Relaxed crystal structures

MgAgIn2 (I4/mmm), relaxed in r2SCAN:
{"group": "I4/mmm", "cell": {"a": 4.433, "c": 17.566}, "sites": [["Mg", "4e", 0, 0, 0.139], ["Ag", "4d", 0, 0.5, 0.25], ["In", "4c", 0, 0.5, 0], ["In", "4e", 0, 0, 0.3593]]}

SrZnIn2Sn (I4mm), relaxed in r2SCAN:
{"group": "I4mm", "cell": {"a": 4.784, "c": 11.616}, "sites": [["Sr", "2a", 0, 0, 0], ["Zn", "2a", 0, 0, 0.374], ["In", "4b", 0, 0.5, 0.258], ["Sn", "2a", 0, 0, 0.5998]]}

Ti4ZnIn3 (P4/mmm), relaxed in r2SCAN:
{"group": "P4/mmm", "cell": {"a": 5.874, "c": 4.27}, "sites": [["Zn", "1a", 0, 0, 0], ["In", "1c", 0.5, 0.5, 0], ["In", "2f", 0, 0.5, 0], ["Ti", "4k", 0.2422, 0.2422, 0.5]]}

Ti4ZnIn3 (P4/mmm), no spin, relaxed in r2SCAN:
{"group": "P4/mmm", "cell": {"a": 5.883, "c": 4.166}, "sites": [["Zn", "1a", 0, 0, 0], ["In", "1c", 0.5, 0.5, 0], ["In", "2f", 0, 0.5, 0], ["Ti", "4k", 0.2419, 0.2419, 0.5]]}

MgAgIn2 (P4/mmm), relaxed in r2SCAN:
{"group": "P4/mmm", "cell": {"a": 4.385, "c": 4.442}, "sites": [["Mg", "1a", 0, 0, 0], ["Ag", "1c", 0.5, 0.5, 0], ["In", "2e", 0, 0.5, 0.5]]}
